Relaxed structures from a DFT study of an O vacancy in amorphous Ga-Zn oxide (Ga:Zn = 2:1)

They can include metastable forms and reference structures, such as a clean host or a free molecule. Learned potentials proposed many of the starting structures, and made any amorphous part.

A periodic cell (Ga48O95Zn24, charge +2), relaxed in HSE06:
167
Lattice="12.9038 0 0 0 12.9038 0 0 0 12.9038" pbc="T T T"
Ga 5.517 2.757 0.039
Ga 12.144 11.142 0.059
Zn 2.534 11.901 0.075
O 9.085 0.407 0.232
Zn 2.611 4.668 0.152
O 6.664 6.268 0.152
Zn 9.874 8.884 0.225
Ga 4.524 9.331 0.303
O 1.022 3.473 0.371
Ga 9.48 3.307 0.48
O 9.495 5.16 0.502
O 3.786 3.055 0.745
O 11.55 9.589 0.931
O 4.169 11.027 0.909
O 9.036 10.546 0.993
O 1.921 0.625 1.196
O 11.589 12.52 1.222
O 12.008 6.015 1.285
O 6.29 9.097 1.334
Ga 1.837 7.558 1.444
O 8.829 7.411 1.514
O 3.621 8.225 1.495
Ga 9.777 12.177 1.478
Ga 6.964 7.354 1.623
O 2.007 5.762 1.737
Zn 12.853 0.897 1.948
O 6.04 2.927 1.869
Zn 0.343 4.498 1.958
Ga 10.276 6.256 1.991
Ga 7.622 10.169 2.001
O 9.19 2.757 2.25
Ga 4.273 3.193 2.52
Ga 4.903 11.35 2.515
O 6.695 11.741 2.486
O 0.921 8.598 2.65
Ga 12.066 9.159 2.665
O 12.467 2.635 2.772
Ga 2.501 0.531 2.954
Ga 7.51 2.93 2.964
O 5.981 7.084 3.135
Ga 4.486 8.124 3.154
O 9.31 12.313 3.234
O 10.803 7.883 3.263
Zn 10.673 3.092 3.437
O 4.233 4.689 3.47
O 10.42 5.166 3.536
O 0.822 0.195 3.604
O 3.155 2.168 3.604
O 3.833 12.342 3.554
Zn 2.529 5.529 3.735
O 8.058 9.427 3.704
O 7.493 4.541 3.837
O 5.025 9.855 3.827
O 11.841 10.63 3.805
Ga 7.631 12.682 3.831
O 0.757 4.699 3.971
O 7.187 1.508 4.105
O 3.085 7.453 4.142
Zn 5.788 5.443 4.256
Ga 0.237 2.984 4.5
Ga 9.466 8.341 4.47
O 1.734 10.533 4.535
Zn 12.305 6.089 4.572
Ga 1.645 8.689 4.559
Zn 10.174 11.168 4.62
Ga 0.294 11.639 4.564
Ga 8.976 5.173 4.717
Ga 6.653 9.913 4.857
Zn 3.544 11.005 5.048
O 8.568 6.897 5.119
O 0.346 7.634 5.128
O 11.481 2.987 5.294
O 7.139 11.63 5.289
Ga 3.102 2.445 5.511
O 1.28 2.057 5.705
Zn 6.299 1.892 5.789
O 9.916 9.491 5.856
O 5.255 6.252 5.993
O 9.619 12.388 5.978
O 3.134 4.144 6.127
O 4.407 1.401 6.166
Zn 3.62 7.264 6.247
O 3.086 9.122 6.206
O 12.662 12.39 6.19
O 9.28 4.166 6.254
Zn 7.033 6.961 6.334
O 6.555 8.862 6.329
O 6.46 3.66 6.412
O 11.848 5.714 6.391
Ga 11.099 4.138 6.729
O 4.36 11.476 6.738
Ga 0.568 0.953 7.027
Zn 4.93 4.574 7.038
Ga 8.002 12.235 6.97
Zn 0.291 7.15 7.088
O 6.772 0.669 7.25
Ga 10.919 12.64 7.236
O 2.18 6.576 7.298
Ga 10.866 9.432 7.428
Ga 4.95 0.182 7.476
Ga 7.879 4.056 7.46
O 12.592 8.983 7.453
Ga 2.372 4.852 7.712
Ga 3.381 10.178 7.65
O 11.782 1.281 7.811
O 7.571 5.829 7.823
Ga 6.401 9.406 8.043
O 7.181 11.036 8.24
O 11.293 11.125 8.274
O 1.706 1.044 8.404
O 9.244 12.829 8.39
O 11.189 3.92 8.61
O 0.998 4.093 8.614
Zn 0.408 10.301 8.609
O 3.906 4.401 8.682
O 4.682 9.316 8.738
O 2.175 10.925 8.765
O 7.985 3.032 8.973
O 12.572 6.742 9.038
O 10.272 8.662 9.087
O 4.493 0.217 9.197
O 7.355 8.296 9.2
Ga 8.563 1.342 9.303
Ga 11.478 2.233 9.357
Ga 12.528 5.015 9.415
Ga 7.182 6.44 9.468
Zn 2.613 12.668 9.548
Zn 1.711 2.541 9.625
Ga 11.816 8.062 9.995
Zn 10.393 11.533 9.95
O 5.556 6.07 10.106
Ga 7.237 11.528 10.054
Ga 8.807 8.869 10.209
O 10.085 1.603 10.323
O 0.145 9.395 10.359
O 7.481 0.409 10.504
Ga 4.15 4.358 10.501
Ga 4.608 9.641 10.537
O 8.765 10.661 10.546
O 12.822 2.305 10.594
Zn 7.489 3.806 10.739
O 8.294 5.575 10.673
O 5.675 11.105 10.894
O 2.814 3.138 11.039
Zn 4.866 0.104 11.102
O 5.653 3.582 11.329
O 12.485 5.061 11.32
O 2.919 0.174 11.494
O 11.39 11.964 11.503
O 3.136 9.698 11.636
O 11.204 7.631 11.677
Ga 1.335 9.306 11.728
Ga 5.273 6.587 11.825
O 8.631 8.105 11.841
O 5.308 8.431 11.783
O 3.717 5.642 11.87
Zn 10.746 0.818 12.037
Ga 12.57 3.367 12.077
Ga 7.614 0.964 12.29
Ga 8.475 6.321 12.35
O 8.012 2.797 12.374
Ga 12.417 6.573 12.473
O 5.817 0.947 12.63
Zn 2.484 1.871 12.55
O 1.083 7.664 12.64
O 0.998 10.744 12.844
O 11.093 2.601 12.868

A periodic cell (Ga48O95Zn24, charge +2), relaxed in r2SCAN:
167
Lattice="12.9038 0 0 0 12.9038 0 0 0 12.9038" pbc="T T T"
Ga 5.482 2.731 0.018
Zn 2.564 11.906 0.039
Zn 2.599 4.623 0.086
O 9.069 0.429 0.245
O 6.675 6.251 0.206
Zn 10.081 8.893 0.213
Ga 12.23 11.164 0.247
O 1.018 3.4 0.334
Ga 4.541 9.305 0.268
Ga 9.476 3.273 0.473
O 9.454 5.173 0.532
O 3.758 3.04 0.729
O 4.158 11.002 0.88
O 9.12 10.497 1.005
O 11.646 9.594 1.106
O 1.9 0.621 1.165
O 12.048 5.842 1.261
O 6.278 9.06 1.291
Ga 1.921 7.484 1.438
O 11.636 12.478 1.448
O 3.684 8.161 1.474
Ga 9.799 12.176 1.453
O 2.05 5.679 1.726
Ga 6.958 7.326 1.703
O 6.02 2.9 1.841
Ga 7.592 10.19 1.875
Zn 12.86 0.965 1.958
Zn 0.393 4.435 1.958
Ga 10.338 6.139 1.988
O 8.8 7.356 2.072
O 9.198 2.719 2.241
O 6.697 11.775 2.377
Ga 4.263 3.215 2.501
Ga 4.905 11.366 2.467
O 1.09 8.539 2.696
Ga 12.234 9.024 2.737
O 12.511 2.686 2.796
Ga 2.509 0.576 2.91
Ga 7.496 2.887 2.922
O 5.952 7.094 3.211
O 11.045 7.632 3.208
Ga 4.466 8.133 3.176
O 9.324 12.291 3.235
Zn 10.674 3.055 3.443
O 4.255 4.698 3.48
O 10.406 5.073 3.542
O 3.913 12.458 3.494
O 0.846 0.214 3.602
O 3.091 2.23 3.578
O 7.932 9.455 3.585
O 7.443 4.483 3.806
Zn 2.548 5.493 3.764
O 4.98 9.893 3.82
Ga 7.612 12.657 3.777
Ga 9.273 8.12 3.928
O 0.731 4.819 4.011
O 7.188 1.483 4.086
O 12.019 10.396 4.133
O 3.087 7.416 4.19
Zn 5.796 5.428 4.309
Ga 0.241 3.085 4.541
Zn 12.219 6.179 4.517
O 1.863 10.595 4.495
Zn 10.059 11.038 4.53
Ga 0.404 11.698 4.628
Ga 8.927 5.112 4.678
Ga 1.783 8.742 4.658
Ga 6.633 9.907 4.838
O 8.489 6.839 4.998
Zn 3.61 11.204 5.008
O 0.168 7.927 5.093
O 11.475 3.056 5.292
O 10.016 9.2 5.281
O 7.137 11.627 5.25
Ga 3.075 2.45 5.498
O 1.255 2.097 5.716
Zn 6.286 1.899 5.755
Ga 11.768 9.126 5.762
O 5.254 6.255 6.041
O 4.382 1.381 6.109
O 3.119 4.165 6.103
O 9.718 12.052 6.096
O 2.979 9.04 6.247
O 9.272 4.188 6.255
Zn 7.059 6.989 6.288
Zn 3.633 7.226 6.304
O 6.564 8.877 6.335
O 12.748 12.335 6.258
O 6.444 3.675 6.384
O 11.889 5.799 6.372
Ga 11.097 4.211 6.723
O 4.343 11.454 6.732
Ga 0.516 0.978 7.04
Ga 8.018 12.218 6.952
Zn 4.917 4.563 7.053
O 6.737 0.648 7.179
O 2.066 6.569 7.215
Zn 0.224 7.196 7.283
Ga 7.862 4.09 7.447
O 12.528 9.12 7.371
Ga 10.906 12.574 7.419
Ga 4.936 0.185 7.453
Ga 3.32 10.168 7.635
O 11.702 1.398 7.675
Ga 2.313 4.849 7.675
O 7.58 5.878 7.799
Ga 6.424 9.411 8.066
O 7.164 11.06 8.248
O 9.173 0.048 8.289
O 1.692 1.104 8.392
O 11.144 3.971 8.601
O 0.948 4.151 8.633
Zn 0.253 10.458 8.633
O 3.861 4.461 8.662
O 4.665 9.293 8.693
O 2.137 10.905 8.772
O 11.665 11.653 8.775
O 7.932 3.081 8.965
O 12.363 6.809 9.095
O 4.438 0.276 9.162
Ga 8.551 1.395 9.291
Ga 11.461 2.237 9.29
O 7.337 8.335 9.318
Ga 12.457 5.057 9.429
Ga 7.193 6.469 9.449
Zn 2.56 12.668 9.499
Zn 1.689 2.573 9.627
O 10.25 9.091 9.655
Ga 7.177 11.612 10.042
O 5.592 6.024 10.132
Ga 11.713 8.154 10.132
Zn 10.503 11.076 10.145
O 10.062 1.687 10.319
O 0.206 9.345 10.348
O 7.412 0.504 10.473
Ga 4.151 4.398 10.482
Ga 8.645 8.973 10.503
Ga 4.584 9.648 10.494
O 12.796 2.29 10.555
O 8.319 5.582 10.645
Zn 7.452 3.814 10.726
O 8.591 10.782 10.792
O 5.588 11.153 10.847
O 2.787 3.203 11.034
Zn 4.821 0.149 11.06
O 5.625 3.559 11.307
O 12.472 5.044 11.321
O 2.872 0.2 11.458
O 3.151 9.654 11.646
O 5.359 8.441 11.727
Ga 1.346 9.287 11.74
Ga 5.289 6.6 11.843
O 11.267 11.836 11.765
Zn 10.693 0.762 11.929
O 3.721 5.673 11.874
O 11.219 7.635 11.87
Ga 12.541 3.327 12.056
O 8.595 8.094 12.13
Ga 7.591 0.964 12.28
Ga 8.441 6.262 12.324
O 7.988 2.816 12.373
Zn 2.432 1.875 12.52
Ga 12.477 6.517 12.506
O 5.785 0.92 12.622
O 1.117 7.628 12.663
O 11.08 2.545 12.867
O 1.054 10.713 12.9

A periodic cell (Ga48O95Zn24, charge +2), relaxed in HSE06:
167
Lattice="12.9038 0 0 0 12.9038 0 0 0 12.9038" pbc="T T T"
Ga 5.481 2.735 0.021
Zn 2.554 11.908 0.04
Zn 2.604 4.622 0.085
O 9.063 0.427 0.249
O 6.679 6.267 0.199
Zn 10.082 8.905 0.214
O 1.01 3.407 0.332
Ga 4.537 9.309 0.265
Ga 12.227 11.164 0.252
Ga 9.469 3.28 0.476
O 9.448 5.176 0.532
O 3.762 3.039 0.736
O 4.161 11.002 0.878
O 9.111 10.503 1.006
O 11.64 9.611 1.125
O 1.903 0.619 1.175
O 12.035 5.842 1.259
O 6.28 9.066 1.286
Ga 1.918 7.502 1.43
O 11.628 12.484 1.439
O 3.677 8.177 1.472
Ga 9.795 12.176 1.453
O 2.04 5.698 1.712
Ga 6.958 7.336 1.694
O 6.017 2.898 1.844
Ga 7.591 10.191 1.879
Zn 12.863 0.951 1.977
Zn 0.384 4.435 1.953
Ga 10.329 6.137 1.992
O 8.794 7.352 2.07
O 9.187 2.733 2.242
O 6.695 11.769 2.382
Ga 4.263 3.202 2.504
Ga 4.909 11.358 2.462
O 1.088 8.55 2.688
Ga 12.233 9.024 2.747
O 12.506 2.678 2.81
Ga 2.513 0.567 2.915
Ga 7.49 2.883 2.928
O 5.936 7.089 3.181
O 11.036 7.634 3.2
Ga 4.464 8.141 3.167
O 9.317 12.283 3.231
Zn 10.672 3.061 3.445
O 4.239 4.681 3.479
O 10.384 5.074 3.542
O 3.907 12.438 3.484
O 0.857 0.194 3.603
O 3.109 2.21 3.584
O 7.926 9.443 3.58
Zn 2.542 5.51 3.721
O 7.431 4.463 3.832
O 4.989 9.887 3.815
Ga 7.612 12.652 3.777
Ga 9.269 8.114 3.925
O 0.731 4.813 4.001
O 7.184 1.474 4.08
O 12.022 10.396 4.142
O 3.086 7.426 4.179
Zn 5.78 5.436 4.285
Ga 0.234 3.091 4.547
Zn 12.23 6.176 4.52
O 1.86 10.588 4.515
Zn 10.066 11.044 4.539
Ga 0.408 11.692 4.64
Ga 8.913 5.112 4.682
Ga 1.784 8.742 4.659
Ga 6.641 9.9 4.838
O 8.473 6.837 4.987
Zn 3.616 11.193 5.002
O 0.166 7.932 5.068
O 7.154 11.613 5.244
O 11.475 3.077 5.302
O 10.02 9.193 5.268
Ga 3.072 2.444 5.502
O 1.251 2.096 5.708
Zn 6.284 1.888 5.759
Ga 11.766 9.114 5.751
O 5.257 6.248 6.03
O 4.375 1.374 6.108
O 3.122 4.142 6.136
O 9.722 12.047 6.107
O 2.986 9.035 6.246
O 9.27 4.207 6.264
Zn 7.059 6.99 6.298
Zn 3.631 7.219 6.3
O 6.567 8.881 6.339
O 12.756 12.346 6.257
O 6.448 3.649 6.422
O 11.882 5.812 6.37
Ga 11.091 4.231 6.726
O 4.336 11.45 6.73
Ga 0.517 0.983 7.04
Ga 8.021 12.214 6.954
Zn 4.92 4.557 7.051
O 6.726 0.623 7.165
O 2.067 6.564 7.217
Zn 0.223 7.19 7.297
Ga 4.93 0.178 7.447
O 12.531 9.108 7.35
Ga 10.902 12.581 7.425
Ga 7.866 4.087 7.458
Ga 3.325 10.163 7.632
O 11.708 1.394 7.682
Ga 2.328 4.855 7.694
O 7.575 5.872 7.806
Ga 6.432 9.414 8.068
O 9.17 0.073 8.271
O 7.18 11.055 8.253
O 1.681 1.114 8.398
O 11.159 3.972 8.598
Zn 0.251 10.446 8.618
O 0.96 4.171 8.652
O 3.872 4.486 8.678
O 4.675 9.303 8.696
O 2.137 10.905 8.753
O 11.659 11.641 8.762
O 7.947 3.079 8.974
O 12.352 6.801 9.103
O 4.436 0.272 9.152
Ga 8.56 1.395 9.301
Ga 11.466 2.241 9.287
O 7.348 8.334 9.311
Ga 12.46 5.056 9.442
Ga 7.202 6.472 9.452
Zn 2.558 12.668 9.487
Zn 1.683 2.586 9.634
O 10.259 9.084 9.661
Ga 7.185 11.607 10.045
O 5.606 6.035 10.137
Ga 11.718 8.15 10.137
Zn 10.518 11.065 10.149
O 10.076 1.675 10.312
O 0.218 9.329 10.334
O 7.429 0.494 10.478
Ga 4.151 4.401 10.493
Ga 8.652 8.969 10.495
Ga 4.588 9.649 10.495
O 12.79 2.313 10.556
O 8.319 5.586 10.649
Zn 7.453 3.817 10.729
O 8.595 10.771 10.782
O 5.593 11.152 10.836
O 2.795 3.203 11.041
Zn 4.816 0.142 11.054
O 5.627 3.578 11.324
O 12.469 5.053 11.33
O 2.873 0.198 11.459
O 3.152 9.65 11.638
O 5.348 8.443 11.731
Ga 1.349 9.288 11.728
Ga 5.293 6.604 11.839
O 11.264 11.833 11.772
Zn 10.686 0.763 11.937
O 3.728 5.678 11.875
O 11.235 7.651 11.877
Ga 12.532 3.337 12.059
O 8.61 8.089 12.118
Ga 7.594 0.969 12.278
Ga 8.441 6.266 12.324
O 7.993 2.813 12.371
Zn 2.436 1.873 12.524
Ga 12.476 6.523 12.514
O 5.79 0.933 12.609
O 1.114 7.636 12.661
O 11.069 2.56 12.86
O 1.043 10.715 12.877

A periodic cell (Ga48O95Zn24, charge +2), relaxed in r2SCAN:
167
Lattice="12.9038 0 0 0 12.9038 0 0 0 12.9038" pbc="T T T"
O 6.676 6.341 0.017
O 10.896 2.477 0.131
Ga 5.548 2.677 0.09
O 9.05 0.087 0.289
O 5.798 0.737 0.309
O 0.763 3.627 0.294
Ga 9.231 3.17 0.541
O 9.363 5.023 0.48
Ga 2.684 7.396 0.548
Ga 12.78 7.417 0.497
Ga 4.89 9.53 0.465
Ga 12.345 10.751 0.487
O 4.297 11.229 0.538
O 3.659 3.117 0.577
O 1.795 0.691 1.058
O 1.362 6.245 1.068
O 6.524 9.068 1.181
O 11.62 12.374 1.216
O 9.376 10.202 1.432
O 12.402 9.113 1.49
Ga 6.947 7.261 1.617
O 8.755 7.336 1.649
O 3.733 8.518 1.56
Ga 9.828 11.975 1.623
Ga 5.268 12.36 1.599
O 11.845 6.202 1.676
O 5.779 3.091 1.927
Zn 0.298 4.707 1.923
Zn 12.807 0.846 2.001
Ga 10.059 6.104 1.965
Ga 7.733 10.034 2.153
O 9.002 2.663 2.326
O 6.862 11.718 2.33
Ga 3.962 3.421 2.378
Ga 2.528 0.576 2.736
O 12.349 2.543 2.809
Ga 7.292 2.899 2.953
O 5.853 7.08 3.045
O 4.099 12.572 3.029
O 3.831 4.955 3.283
Ga 4.4 8.178 3.269
Ga 12.05 9.005 3.302
Zn 10.537 3.034 3.441
O 9.401 12.286 3.374
O 0.957 0.09 3.545
O 2.984 2.246 3.476
O 10.168 5.061 3.509
O 7.232 4.561 3.734
O 10.66 7.835 3.653
Ga 7.66 12.601 3.814
O 0.633 4.771 3.903
O 7.908 9.368 3.874
O 7 1.382 3.967
O 4.981 9.778 3.996
O 11.9 10.701 4.018
Zn 5.525 5.433 4.059
O 0.354 7.982 4.241
Zn 12.08 6.297 4.312
O 3.041 7.515 4.301
Ga 0.11 3.038 4.485
Zn 2.373 5.487 4.49
Zn 3.808 11.282 4.538
Ga 8.705 5.179 4.618
O 1.943 10.583 4.602
Ga 9.26 8.33 4.703
Ga 0.439 11.679 4.705
Zn 10.236 11.184 4.855
Ga 1.792 8.786 4.996
Ga 6.507 9.917 5.015
O 8.344 6.851 5.219
O 11.366 3.067 5.291
O 7.121 11.633 5.305
Ga 2.932 2.266 5.373
Zn 6.101 1.697 5.628
O 1.117 2.059 5.718
O 3.068 3.999 5.935
O 5.099 6.156 5.881
O 4.205 1.161 5.991
O 9.084 4.203 6.129
O 9.751 9.492 6.056
O 9.599 12.401 6.15
O 6.328 3.467 6.208
O 11.729 5.921 6.155
Zn 3.602 7.189 6.336
O 12.732 12.354 6.302
Zn 6.826 6.896 6.382
O 6.436 8.794 6.46
O 4.401 11.312 6.451
Ga 10.912 4.338 6.565
O 1.874 6.209 6.639
O 2.669 8.804 6.654
Zn 4.881 4.451 6.851
Ga 7.929 12.256 7.032
O 12.544 8.869 7.097
O 6.606 0.632 7.188
Ga 0.517 0.944 7.152
Zn 0.115 7 7.2
Ga 7.706 3.889 7.308
Ga 4.858 12.9 7.329
Ga 2.212 4.639 7.523
Ga 10.816 9.269 7.545
Ga 3.349 10.241 7.537
Ga 10.75 12.566 7.564
O 7.088 5.593 7.805
O 11.759 1.143 8.061
Ga 6.379 9.348 8.185
Zn 0.361 10.25 8.258
O 7.173 10.992 8.257
O 1.984 11.18 8.252
O 10.87 4.251 8.378
O 11.235 10.952 8.362
O 9.066 0.008 8.528
O 1.735 1.161 8.479
O 0.822 4 8.476
O 3.839 4.365 8.462
O 4.612 9.451 8.745
O 8.006 3.095 8.88
O 4.452 12.816 9.084
O 12.763 6.666 9.168
O 10.395 8.359 9.185
Ga 12.326 4.904 9.315
O 7.259 8.066 9.276
Ga 8.515 1.463 9.474
Ga 7.059 6.151 9.502
Zn 2.507 12.561 9.534
Zn 1.621 2.637 9.715
Ga 11.616 1.417 9.882
Zn 9.65 4.08 9.939
Ga 8.819 8.698 10.145
O 0.14 9.449 10.086
Ga 7.448 11.526 10.063
Ga 4.299 4.197 10.243
O 5.412 5.782 10.342
Ga 11.983 7.915 10.269
O 9.968 2.147 10.398
O 8.921 10.501 10.393
Zn 10.844 11.041 10.381
O 8.402 5.491 10.549
Ga 4.582 10.031 10.519
O 7.407 0.435 10.643
Zn 4.719 1.063 10.555
O 0.04 2.267 10.825
O 11.508 12.772 10.822
O 2.627 3.829 10.916
O 2.927 10.681 10.875
O 11.5 4.675 10.955
O 6.069 10.87 11.031
O 5.282 2.828 11.115
O 2.906 0.695 11.307
Ga 1.401 9.763 11.374
O 8.777 7.958 11.81
O 4.722 8.562 11.783
Ga 5.194 6.756 11.886
O 11.562 7.565 12.023
Ga 12.195 3.429 12.082
O 11.091 10.352 12.167
Ga 8.484 6.199 12.252
Zn 10.795 0.608 12.393
O 1.454 8.223 12.375
Ga 7.54 0.772 12.473
Zn 2.172 2.052 12.569
Zn 2.655 12.12 12.598
O 7.614 2.621 12.701
Zn 2.349 4.706 12.658
O 3.726 6.086 12.688
O 1.046 11.05 12.658
Zn 10.03 8.947 12.887

A periodic cell (Ga48O95Zn24, charge +2), relaxed in HSE06:
167
Lattice="12.9038 0 0 0 12.9038 0 0 0 12.9038" pbc="T T T"
O 6.674 6.353 0.011
O 10.886 2.486 0.118
Ga 5.553 2.668 0.089
O 9.047 0.093 0.305
O 5.808 0.733 0.315
O 0.759 3.642 0.289
Ga 9.225 3.169 0.541
O 9.351 5.02 0.472
Ga 2.678 7.404 0.544
Ga 12.776 7.429 0.499
Ga 4.894 9.526 0.464
Ga 12.343 10.749 0.487
O 4.311 11.224 0.54
O 3.668 3.114 0.578
O 1.802 0.686 1.068
O 1.354 6.267 1.068
O 6.525 9.072 1.188
O 11.615 12.366 1.22
O 9.362 10.211 1.428
O 12.405 9.12 1.496
Ga 6.953 7.268 1.608
O 3.737 8.515 1.554
Ga 9.825 11.974 1.628
Ga 5.275 12.355 1.597
O 11.836 6.208 1.667
O 8.756 7.323 1.651
O 5.782 3.078 1.924
Zn 0.304 4.735 1.914
Zn 12.816 0.824 2.023
Ga 10.055 6.087 1.951
Ga 7.73 10.038 2.161
O 8.992 2.67 2.322
O 6.861 11.717 2.339
Ga 3.971 3.408 2.376
Ga 2.539 0.571 2.739
O 12.333 2.512 2.829
Ga 7.289 2.892 2.956
O 5.847 7.074 3.02
O 4.104 12.566 3.02
O 3.834 4.934 3.282
Ga 4.405 8.175 3.26
Ga 12.058 9.012 3.306
Zn 10.531 3.028 3.443
O 9.396 12.278 3.377
O 0.979 0.077 3.548
O 3.002 2.235 3.477
O 10.148 5.057 3.497
O 10.672 7.846 3.666
O 7.223 4.541 3.753
Ga 7.66 12.597 3.82
O 0.631 4.762 3.894
O 7.915 9.363 3.874
O 7.008 1.378 3.973
Zn 5.523 5.441 4.049
O 4.992 9.761 4.005
O 11.911 10.703 4.025
O 0.364 7.991 4.238
Zn 12.085 6.314 4.316
O 3.049 7.509 4.292
Ga 0.094 3.04 4.484
Zn 2.375 5.472 4.482
Zn 3.816 11.267 4.529
Ga 8.698 5.18 4.612
O 1.952 10.572 4.581
Ga 9.267 8.326 4.706
Ga 0.456 11.671 4.704
Zn 10.246 11.19 4.862
Ga 1.81 8.784 4.981
Ga 6.519 9.904 5.015
O 8.34 6.851 5.206
O 11.359 3.083 5.297
O 7.128 11.619 5.303
Ga 2.922 2.273 5.371
Zn 6.103 1.701 5.632
O 1.109 2.063 5.709
O 3.056 4.001 5.942
O 5.105 6.159 5.878
O 4.2 1.184 5.996
O 9.081 4.224 6.132
O 9.76 9.484 6.056
O 6.328 3.459 6.235
O 11.736 5.927 6.153
O 9.596 12.395 6.162
Zn 3.601 7.188 6.335
O 12.767 12.343 6.299
Zn 6.832 6.897 6.385
O 6.446 8.797 6.468
O 4.38 11.328 6.451
Ga 10.907 4.356 6.562
O 2.683 8.816 6.636
O 1.883 6.218 6.656
Zn 4.877 4.455 6.843
Ga 7.92 12.248 7.03
Ga 0.508 0.942 7.14
O 12.537 8.872 7.11
O 6.596 0.613 7.173
Zn 0.115 7.006 7.209
Ga 4.844 0.008 7.318
Ga 7.709 3.898 7.312
Ga 2.219 4.652 7.533
Ga 10.815 9.274 7.549
Ga 3.351 10.243 7.536
Ga 10.722 12.568 7.588
O 7.092 5.598 7.81
O 11.756 1.126 8.064
Ga 6.383 9.351 8.188
Zn 0.356 10.253 8.265
O 7.186 10.985 8.261
O 1.991 11.16 8.277
O 10.876 4.272 8.371
O 11.225 10.956 8.363
O 9.049 0.015 8.527
O 1.715 1.171 8.469
O 0.829 4.023 8.486
O 3.844 4.378 8.463
O 4.617 9.454 8.741
O 8.013 3.09 8.872
O 4.439 12.848 9.069
O 12.759 6.673 9.174
O 10.393 8.366 9.187
Ga 12.326 4.915 9.314
O 7.261 8.065 9.277
Ga 8.514 1.467 9.48
Ga 7.055 6.154 9.503
Zn 2.503 12.58 9.514
Zn 1.603 2.645 9.712
Ga 11.612 1.414 9.883
Zn 9.655 4.084 9.926
Ga 8.819 8.693 10.145
O 0.138 9.449 10.091
Ga 7.45 11.523 10.064
Ga 4.304 4.196 10.238
O 5.414 5.781 10.347
Ga 11.983 7.922 10.27
O 9.972 2.153 10.382
O 8.914 10.492 10.398
Zn 10.835 11.043 10.391
O 8.394 5.491 10.545
Ga 4.579 10.02 10.517
Zn 4.698 1.067 10.559
O 7.429 0.426 10.652
O 0.032 2.26 10.826
O 11.484 12.779 10.825
O 2.64 3.822 10.91
O 11.51 4.669 10.949
O 2.934 10.66 10.894
O 6.061 10.871 11.009
O 5.279 2.829 11.118
O 2.899 0.688 11.311
Ga 1.398 9.762 11.373
O 8.786 7.946 11.804
O 4.739 8.56 11.785
Ga 5.189 6.753 11.886
O 11.572 7.571 12.02
Ga 12.194 3.426 12.078
Ga 8.476 6.194 12.244
O 11.09 10.348 12.173
Zn 10.792 0.609 12.407
O 1.452 8.232 12.379
Ga 7.544 0.77 12.476
Zn 2.182 2.042 12.584
Zn 2.349 4.705 12.64
Zn 2.656 12.103 12.591
O 7.612 2.615 12.702
O 3.712 6.098 12.678
O 1.036 11.049 12.651
Zn 10.019 8.952 12.887
